Relaxed structures: In0.3125Ga0.6875As/In0.3125Al0.6875P on In0.25Ga0.75As(001)

Each layer is strained to the substrate's lattice, and an alloy is one quasirandom cell.

Bulk In0.3125Al0.6875P, strained in its (001) plane (11 Al, 5 In and 16 P atoms), relaxed in r2SCAN+rVV10:
32
Lattice="8.1459 0 0 0 8.1459 0 0 0 10.8125" pbc="T T T"
In 0.004 4.107 0.679
Al 4.073 4.106 0.675
In 0.006 8.109 0.675
In 4.069 8.113 0.671
P 2.137 4.074 2.118
P 6.01 4.187 2.056
P 6.11 8.039 2.145
P 2.039 0.002 2.206
Al 2.053 2.053 3.462
In 6.094 2.059 3.463
Al 2.054 6.095 3.452
Al 6.094 6.093 3.456
P 8.136 6.095 4.735
P 0.1 2.045 4.844
P 4.084 6.109 4.76
P 3.972 2.037 4.871
Al 0 4.101 6.077
Al 4.072 4.103 6.081
Al 0 8.113 6.081
Al 4.071 8.115 6.086
P 2.036 4.183 7.319
P 2.046 8.037 7.346
P 6.096 0 7.404
P 6.108 4.071 7.378
In 2.056 2.052 8.709
Al 6.091 2.053 8.712
Al 2.051 6.093 8.705
Al 6.092 6.092 8.699
P 0.008 6.107 9.932
P 8.045 2.036 10.046
P 4.062 6.009 10.021
P 4.174 2.136 10.134

A superlattice of the two layers (15 Al, 24 As, 15 Ga, 18 In and 24 P atoms), relaxed in r2SCAN:
96
Lattice="8.1459 0 0 0 8.1459 0 0 0 33.6797" pbc="T T T"
In 0.062 8.106 0.745
In 0.052 4.106 0.811
Ga 4.012 4.111 0.822
In 4.015 8.115 0.811
As 6.015 4.16 2.218
As 6.129 8.057 2.283
As 2.121 4.089 2.392
As 2.019 8.138 2.458
In 6.1 2.053 3.733
Ga 6.095 6.094 3.701
Ga 2.048 2.052 3.792
Ga 2.045 6.099 3.802
As 4.106 6.11 5.143
As 8.107 6.094 5.127
As 0.076 2.046 5.236
As 3.997 2.034 5.253
Ga 4.082 4.105 6.562
Ga 8.135 4.103 6.562
Ga 4.081 8.112 6.565
Ga 8.134 8.111 6.564
As 2.034 4.172 7.895
As 2.046 8.042 7.912
As 6.093 0.001 7.983
As 6.109 4.071 7.965
In 2.05 2.044 9.38
Ga 6.092 2.049 9.379
Ga 2.048 6.095 9.361
Ga 6.096 6.097 9.366
As 0.011 6.121 10.703
As 8.044 2.015 10.818
As 4.061 6.026 10.768
As 4.17 2.129 10.885
In 0.001 4.106 12.326
Ga 4.081 4.115 12.309
In 4.078 8.114 12.324
In 0.001 8.102 12.385
As 2.141 4.067 13.817
As 6.01 4.188 13.792
As 6.083 8.033 13.941
As 2.071 0.014 13.963
Ga 2.091 2.083 15.298
In 6.066 2.082 15.315
Ga 2.082 6.071 15.251
Ga 6.06 6.063 15.339
As 0.03 6.073 16.589
As 0.11 2.061 16.702
As 4.034 5.998 16.738
As 3.971 2.146 16.852
In 0.058 8.103 18.214
In 0.054 4.108 18.272
Al 4.024 4.108 18.299
In 4.023 8.11 18.259
P 6.019 4.174 19.592
P 6.125 8.05 19.651
P 2.132 4.09 19.758
P 2.028 8.136 19.818
Al 2.051 2.048 21.047
In 6.1 2.05 21.002
Al 6.099 6.101 20.975
Al 2.051 6.103 21.06
P 4.106 6.113 22.306
P 8.118 6.098 22.285
P 0.09 2.045 22.397
P 3.986 2.035 22.419
Al 4.083 4.105 23.617
Al 8.139 4.102 23.611
Al 4.083 8.116 23.621
Al 8.139 8.114 23.615
P 2.035 4.185 24.836
P 6.1 0.002 24.927
P 6.114 4.071 24.908
P 2.046 8.037 24.856
In 2.051 2.048 26.215
Al 6.099 2.048 26.219
Al 2.048 6.099 26.21
Al 6.1 6.098 26.206
P 0.007 6.123 27.438
P 4.067 6.014 27.499
P 8.043 2.021 27.555
P 4.18 2.131 27.615
Al 4.081 4.107 28.939
In 8.144 4.108 28.965
In 4.08 8.111 28.955
In 8.144 8.107 29.02
P 2.148 4.071 30.348
P 6 4.195 30.326
P 2.071 0.007 30.497
P 6.08 8.034 30.479
Al 2.079 2.083 31.709
In 6.062 2.087 31.746
Al 2.074 6.069 31.681
Al 6.065 6.066 31.762
P 0.028 6.074 32.902
P 0.116 2.062 33.014
P 4.032 6.006 33.054
P 3.951 2.145 33.165
